Relaxed surfaces of Ga (Cmce)

Miller indices refer to the conventional cell with roughly a = 4.5 Å, b = 7.7 Å, c = 4.5 Å. A slab's termination, or an adsorbate's site, needn't be the most stable one. Unless it was free, the lattice is the bulk crystal's, which may come from another functional.

A (332) slab (Ga40), relaxed in r2SCAN:
40
Lattice="4.4054 0 0 -0.1153 15.6147 0 0 0 25.4062" pbc="T T F"
Ga 0.795 14.805 6.699
Ga 2.819 13.379 7.66
Ga 1.033 1.509 8.156
Ga 3.243 0.25 8.523
Ga 3.03 10.792 8.517
Ga 0.638 12.495 8.781
Ga -0.011 7.232 8.888
Ga 0.876 9.649 9.162
Ga 1.042 3.81 9.256
Ga 2.193 6.138 9.26
Ga 3.131 13.762 10.424
Ga 3.344 4.096 10.55
Ga 2.211 1.735 10.603
Ga 0.075 0.474 10.93
Ga 4.295 11.441 11.229
Ga 1.073 7.662 11.268
Ga 2.161 10.148 11.552
Ga 1.049 13.864 11.798
Ga 2.193 5.547 12.435
Ga 3.335 7.953 12.511
Ga 3.331 1.972 12.895
Ga 0.067 4.378 12.971
Ga 1.096 11.676 13.608
Ga -0.016 15.392 13.854
Ga 1.188 2.263 14.138
Ga 2.255 14.099 14.177
Ga 2.185 9.451 14.476
Ga 0.05 8.19 14.803
Ga 3.322 5.83 14.856
Ga 3.419 11.778 14.982
Ga 0.067 3.787 16.146
Ga 1.385 0.277 16.244
Ga 1.219 6.116 16.15
Ga 2.272 2.694 16.518
Ga 1.507 13.045 16.625
Ga 3.423 9.675 16.884
Ga 3.52 14.748 16.889
Ga 1.227 8.417 17.25
Ga 3.732 12.161 17.746
Ga 1.35 10.735 18.708

A (332) slab (Ga60), relaxed in r2SCAN:
60
Lattice="4.4054 0 0 -0.1153 15.6147 0 0 0 30.9863" pbc="T T F"
Ga 0.87 14.85 6.703
Ga 2.96 13.395 7.523
Ga 1.019 1.599 8.044
Ga 3.244 0.29 8.42
Ga 3.083 10.884 8.526
Ga 0.765 12.589 8.827
Ga 0.027 7.33 8.937
Ga 1.065 3.896 9.195
Ga 0.919 9.753 9.226
Ga 2.224 6.239 9.306
Ga 3.113 13.82 10.311
Ga 2.235 1.782 10.461
Ga 3.372 4.148 10.509
Ga 0.105 0.511 10.827
Ga 1.075 7.762 11.343
Ga 4.265 11.475 11.255
Ga 2.151 10.186 11.666
Ga 1.048 13.863 11.703
Ga 2.244 5.609 12.372
Ga 3.373 8.006 12.677
Ga 3.341 2.054 12.772
Ga 0.132 4.413 12.92
Ga 1.039 11.754 13.621
Ga -0.089 15.395 13.619
Ga 1.213 2.191 14.051
Ga 2.217 14.147 14.112
Ga 2.175 9.499 14.549
Ga 3.306 5.882 14.815
Ga 3.34 11.89 14.963
Ga 0.074 8.253 15.083
Ga 0.041 3.716 15.904
Ga 1.18 0.079 16.024
Ga 1.214 6.087 16.171
Ga 2.346 2.47 16.437
Ga 3.308 9.778 16.935
Ga 2.188 13.437 16.874
Ga 3.482 0.216 17.366
Ga 0.089 12.189 17.367
Ga -0.017 7.557 18.066
Ga 1.18 9.916 18.214
Ga 1.148 3.964 18.31
Ga 2.277 6.361 18.614
Ga 2.37 1.784 19.32
Ga 3.358 13.721 19.283
Ga 3.445 4.208 19.643
Ga 0.256 0.495 19.732
Ga 0.011 11.459 20.159
Ga 1.149 7.821 20.478
Ga 2.286 10.188 20.525
Ga 1.292 13.764 20.675
Ga 2.297 5.73 21.681
Ga 3.601 2.216 21.76
Ga 3.456 8.073 21.792
Ga 0.088 4.64 22.049
Ga 3.641 14.995 22.16
Ga 1.438 1.086 22.46
Ga 1.276 11.68 22.566
Ga 3.502 10.371 22.943
Ga 1.445 14.189 23.464
Ga 3.535 12.734 24.284

A (310) slab (Ga28), relaxed in r2SCAN:
28
Lattice="4.5288 0 0 0 11.6119 0 0 0 23.8839" pbc="T T F"
Ga 0.316 1.546 7.318
Ga 2.577 2.595 7.666
Ga 0.169 10.75 7.944
Ga 1.932 4.986 8.053
Ga 4.192 6.1 8.219
Ga 0.245 8.409 8.955
Ga 2.471 9.94 9.236
Ga 1.823 0.803 9.589
Ga 4.057 2.205 9.939
Ga 0.438 4.502 10.306
Ga 2.713 5.883 10.521
Ga 1.811 8.131 11.12
Ga 4.081 9.574 11.403
Ga 0.349 0.295 11.769
Ga 2.614 1.717 12.115
Ga 1.816 4.051 12.481
Ga 4.075 5.493 12.763
Ga 0.449 7.741 13.363
Ga 2.703 9.122 13.578
Ga 1.792 11.42 13.944
Ga 4.087 1.21 14.295
Ga 0.207 3.685 14.648
Ga 2.509 5.215 14.929
Ga 1.927 7.525 15.665
Ga 4.196 8.638 15.831
Ga 2.434 2.875 15.94
Ga 0.313 11.029 16.218
Ga 2.58 0.467 16.566

A (133) slab (Ga36), relaxed in r2SCAN:
36
Lattice="7.6966 0 0 3.7493 8.0104 0 0 0 25.6991" pbc="T T F"
Ga 1.421 0.409 7.692
Ga 8.721 2.871 7.942
Ga 7.382 7.487 8.377
Ga 9.81 4.998 8.536
Ga 6.358 3.228 8.677
Ga 10.873 7.269 8.695
Ga 5.261 1.121 9.34
Ga 4.632 4.921 9.509
Ga 7.22 5.468 9.917
Ga 2.52 1.509 9.999
Ga 5.176 7.287 10.552
Ga 8.227 3.134 10.72
Ga 3.201 3.714 11.221
Ga 10.202 7.653 11.256
Ga 4.48 1.369 11.938
Ga 9.049 5.531 11.874
Ga 7.094 1.902 12.581
Ga 6.384 5.788 12.558
Ga 5.128 3.71 13.141
Ga 4.418 7.596 13.118
Ga 3.283 0.118 13.762
Ga 2.463 3.967 13.825
Ga 1.31 1.845 14.443
Ga 8.311 5.784 14.478
Ga 3.285 6.364 14.979
Ga 6.336 2.211 15.147
Ga 8.992 7.989 15.7
Ga 4.292 4.03 15.782
Ga 6.88 4.577 16.19
Ga 2.502 0.367 16.359
Ga 8.336 2.229 17.004
Ga 5.154 6.27 17.022
Ga 9.399 4.5 17.163
Ga 4.129 2.012 17.322
Ga 10.488 6.627 17.757
Ga 6.342 1.079 18.007

A (151) slab (Ga32), relaxed in r2SCAN:
32
Lattice="6.3581 0 0 1.4726 8.808 0 0 0 24.3738" pbc="T T F"
Ga 4.252 4.748 7.65
Ga 6.501 3.134 7.846
Ga 2.982 6.99 7.781
Ga 4.712 8.805 7.756
Ga 2.946 2.537 7.894
Ga 6.87 7.427 8.19
Ga 5.061 1.173 9.243
Ga 1.231 0.904 9.31
Ga 6.334 5.306 9.515
Ga 2.733 5.785 10.079
Ga 1.692 3.396 10.287
Ga 4.369 3.649 10.25
Ga 3.383 8.087 11.09
Ga 5.943 8.654 11.36
Ga 5.073 6.095 11.668
Ga 1.248 6.707 12.104
Ga 5.016 2.305 12.27
Ga 1.192 2.917 12.705
Ga 0.322 0.358 13.014
Ga 2.881 0.925 13.284
Ga 1.895 5.363 14.124
Ga 4.573 5.616 14.087
Ga 3.531 3.227 14.295
Ga 6.288 3.706 14.859
Ga 7.562 7.839 15.131
Ga 5.034 8.109 15.063
Ga 5.753 1.585 16.184
Ga 6.122 5.878 16.528
Ga 3.319 6.475 16.48
Ga 1.552 0.207 16.618
Ga 3.283 2.022 16.592
Ga 2.013 4.264 16.724

A (121) slab (Ga36), relaxed in r2SCAN:
36
Lattice="6.3581 0 0 -0.0936 9.9061 0 0 0 25.6238" pbc="T T F"
Ga 1.481 2.319 7.922
Ga 5.423 1.399 8
Ga 2.88 9.703 7.957
Ga 1.663 7.262 8.496
Ga 6.175 9.027 8.776
Ga 4.209 7.46 8.968
Ga 3.6 2.819 9.271
Ga 1.763 4.87 9.395
Ga 6.149 3.3 9.837
Ga 4.351 5.231 10.102
Ga 1.961 8.761 10.693
Ga 0.292 0.944 10.758
Ga 4.557 9.133 11.12
Ga 2.909 1.348 11.242
Ga 0.236 4.843 11.882
Ga 2.813 5.153 12.248
Ga 4.869 6.866 12.172
Ga 1.125 7.268 12.526
Ga 5.046 0.892 13.098
Ga 3.358 3.007 13.375
Ga 1.302 1.294 13.452
Ga 5.935 3.317 13.742
Ga 3.262 6.812 14.382
Ga 1.52 8.933 14.503
Ga 5.879 7.216 14.865
Ga 4.116 9.305 14.931
Ga 1.82 2.929 15.522
Ga 0.022 4.861 15.787
Ga 4.408 3.29 16.229
Ga 2.571 5.341 16.353
Ga 1.962 0.7 16.656
Ga 6.26 9.039 16.848
Ga 4.508 0.898 17.128
Ga 0.748 6.761 17.624
Ga 4.69 5.841 17.701
Ga 3.198 8.364 17.667

A (043) slab (Ga36), relaxed in r2SCAN with the first 16 atoms held:
36
Lattice="4.4627 0 0 -2.2313 14.5567 0 0 0 24.2868" pbc="T T F"
Ga 2.231 0.243 10.216
Ga 2.231 5.104 10.226
Ga 0 3.506 10.515
Ga 0 8.366 10.526
Ga 0 6.035 11.398
Ga 0 10.895 11.408
Ga 2.231 9.297 11.697
Ga 2.231 14.158 11.707
Ga 0 2.13 12.59
Ga 2.231 11.827 12.579
Ga 2.231 0.532 12.879
Ga 2.231 5.393 12.889
Ga 2.231 3.061 13.761
Ga 2.231 7.922 13.771
Ga 0 6.324 14.061
Ga 0 11.184 14.071
Ga 0.003 10.449 7.132
Ga -0.01 4.987 7.54
Ga -0.005 7.956 7.816
Ga 2.235 11.526 7.854
Ga 0.001 1.987 8.044
Ga 2.224 6.489 8.051
Ga 2.232 13.991 8.889
Ga 2.227 9.147 9.041
Ga 2.233 2.605 9.197
Ga 0.001 12.29 9.307
Ga -0.001 13.694 14.98
Ga -0.001 8.823 15.09
Ga 0.004 2.28 15.246
Ga 2.23 11.993 15.397
Ga 0.008 4.939 16.235
Ga 2.23 9.44 16.242
Ga 2.228 14.458 16.433
Ga 2.237 3.472 16.471
Ga 2.241 6.441 16.747
Ga 2.228 0.978 17.155

A (152) slab (Ga36), relaxed in r2SCAN:
36
Lattice="6.3181 0 0 0.0942 10.0082 0 0 0 25.1331" pbc="T T F"
Ga 2.913 8.275 7.638
Ga 0.214 4.432 7.746
Ga 3.202 0.854 8.154
Ga 5.76 1.77 8.182
Ga 0.56 7.004 8.4
Ga 0.961 9.591 8.914
Ga 1.98 2.935 9.089
Ga 4.512 6.966 9.316
Ga 4.41 4.206 9.351
Ga 2.23 5.55 9.675
Ga 3.408 9.156 10.386
Ga 6.259 2.916 10.798
Ga 5.702 0.292 10.862
Ga 3.575 1.856 10.903
Ga 5.028 5.147 11.765
Ga 5.276 7.773 11.841
Ga 1.21 6.212 11.935
Ga 1.467 8.882 11.965
Ga 0.378 1.169 13.169
Ga 0.635 3.839 13.198
Ga 2.887 2.278 13.292
Ga 3.134 4.904 13.368
Ga 4.588 8.195 14.23
Ga 1.904 7.135 14.336
Ga 2.461 9.76 14.271
Ga 4.755 0.895 14.747
Ga 5.933 4.501 15.458
Ga 3.65 3.085 15.817
Ga 3.753 5.845 15.783
Ga 6.182 7.117 16.044
Ga 0.884 0.461 16.219
Ga 1.284 3.047 16.733
Ga 2.403 8.281 16.951
Ga 4.96 9.197 16.979
Ga 1.631 5.619 17.387
Ga 5.25 1.776 17.495

A (041) slab (Ga28), relaxed in r2SCAN:
28
Lattice="4.4627 0 0 -2.2313 9.8219 0 0 0 26.3353" pbc="T T F"
Ga 2.252 5.576 7.767
Ga 0.106 1.422 7.853
Ga 0.123 9.659 8.053
Ga 2.294 2.883 8.518
Ga 0.023 6.924 8.501
Ga 0.048 4.176 9.201
Ga 2.22 9.646 10.094
Ga 2.246 6.969 10.22
Ga 2.204 1.236 10.585
Ga 0.001 8.296 11.028
Ga -0.009 4.123 11.749
Ga -0.006 1.444 12.231
Ga 2.223 5.518 12.295
Ga 2.233 2.853 12.757
Ga -0.001 8.207 13.578
Ga 0.008 5.543 14.04
Ga 2.237 9.616 14.105
Ga 2.24 6.937 14.586
Ga 2.23 2.764 15.307
Ga 2.258 0.003 15.75
Ga -0.014 4.091 16.115
Ga 0.011 1.414 16.241
Ga 2.184 6.885 17.134
Ga 2.208 4.136 17.834
Ga -0.063 8.177 17.817
Ga 2.108 1.401 18.283
Ga 2.125 9.638 18.482
Ga -0.02 5.484 18.568

A (114) slab (Ga80), relaxed in r2SCAN:
80
Lattice="8.8108 0 0 -0.2307 16.044 0 0 0 24.7906" pbc="T T F"
Ga 3.352 9.236 7.536
Ga 7.757 9.236 7.536
Ga 1.045 15.9 7.834
Ga 5.451 15.9 7.834
Ga 3.24 14.802 7.863
Ga 7.646 14.802 7.863
Ga 2.429 6.631 8.027
Ga 6.834 6.631 8.027
Ga 0.231 5.453 8.116
Ga 4.637 5.453 8.116
Ga 3.646 12.325 8.366
Ga 8.052 12.325 8.366
Ga 1.42 11.139 8.458
Ga 5.825 11.139 8.458
Ga 2.189 1.951 8.915
Ga 6.595 1.951 8.915
Ga 4.344 3.138 9.148
Ga 8.749 3.138 9.148
Ga 1.138 8.657 9.139
Ga 5.544 8.657 9.139
Ga 3.45 7.853 10.237
Ga 7.855 7.853 10.237
Ga 0.005 14.245 10.206
Ga 4.41 14.245 10.206
Ga 3.109 5.225 10.429
Ga 7.514 5.225 10.429
Ga 2.113 15.517 10.355
Ga 6.518 15.517 10.355
Ga 2.353 10.452 10.911
Ga 6.758 10.452 10.911
Ga 0.051 11.791 11.1
Ga 4.456 11.791 11.1
Ga 1.125 1.754 11.367
Ga 5.53 1.754 11.367
Ga 1.008 4.398 11.427
Ga 5.413 4.398 11.427
Ga 3.456 0.838 12.31
Ga 7.861 0.838 12.31
Ga 0.031 6.704 12.407
Ga 4.437 6.704 12.407
Ga 1.999 8.206 12.384
Ga 6.404 8.206 12.384
Ga 2.979 14.071 12.48
Ga 7.385 14.071 12.48
Ga 1.022 10.511 13.363
Ga 5.427 10.511 13.363
Ga 0.905 13.156 13.423
Ga 5.31 13.156 13.423
Ga 1.979 3.119 13.69
Ga 6.385 3.119 13.69
Ga 4.082 4.458 13.879
Ga 8.488 4.458 13.879
Ga 3.326 9.684 14.362
Ga 7.732 9.684 14.362
Ga 4.091 15.436 14.435
Ga 8.497 15.436 14.435
Ga 2.025 0.665 14.585
Ga 6.43 0.665 14.585
Ga 2.985 7.056 14.554
Ga 7.391 7.056 14.554
Ga 2.091 11.772 15.643
Ga 6.497 11.772 15.643
Ga 0.891 6.252 15.651
Ga 5.297 6.252 15.651
Ga -0.159 12.959 15.876
Ga 4.246 12.959 15.876
Ga 0.61 3.77 16.333
Ga 5.015 3.77 16.333
Ga 2.789 2.584 16.424
Ga 7.194 2.584 16.424
Ga 1.798 9.456 16.675
Ga 6.204 9.456 16.675
Ga 4.006 8.279 16.763
Ga 8.411 8.279 16.763
Ga 3.195 0.107 16.927
Ga 7.6 0.107 16.927
Ga 0.754 15.053 16.957
Ga 5.159 15.053 16.957
Ga 3.083 5.673 17.254
Ga 7.489 5.673 17.254

A (120) slab (Ga32), relaxed in r2SCAN:
32
Lattice="4.5288 0 0 0 11.7207 0 0 0 25.1535" pbc="T T F"
Ga 0.305 5.132 7.511
Ga 1.959 10.993 7.511
Ga 2.568 4.095 7.888
Ga 4.225 9.955 7.888
Ga 1.827 1.67 8.342
Ga 0.437 7.531 8.342
Ga 4.161 2.558 9.434
Ga 2.632 8.419 9.434
Ga 1.903 5.742 9.833
Ga 0.361 11.602 9.833
Ga 2.621 0.885 10.918
Ga 4.172 6.745 10.918
Ga 0.342 4.103 11.291
Ga 1.923 9.963 11.291
Ga 2.625 5.1 12.412
Ga 4.169 10.96 12.412
Ga 1.904 2.46 12.741
Ga 0.36 8.32 12.741
Ga 4.187 3.456 13.863
Ga 2.606 9.317 13.863
Ga 0.357 0.814 14.235
Ga 1.907 6.675 14.235
Ga 2.626 1.818 15.321
Ga 4.167 7.678 15.321
Ga 0.368 5.001 15.72
Ga 1.896 10.862 15.72
Ga 4.092 0.029 16.811
Ga 2.702 5.889 16.811
Ga 1.961 3.465 17.265
Ga 0.304 9.325 17.265
Ga 4.224 2.427 17.642
Ga 2.57 8.288 17.642
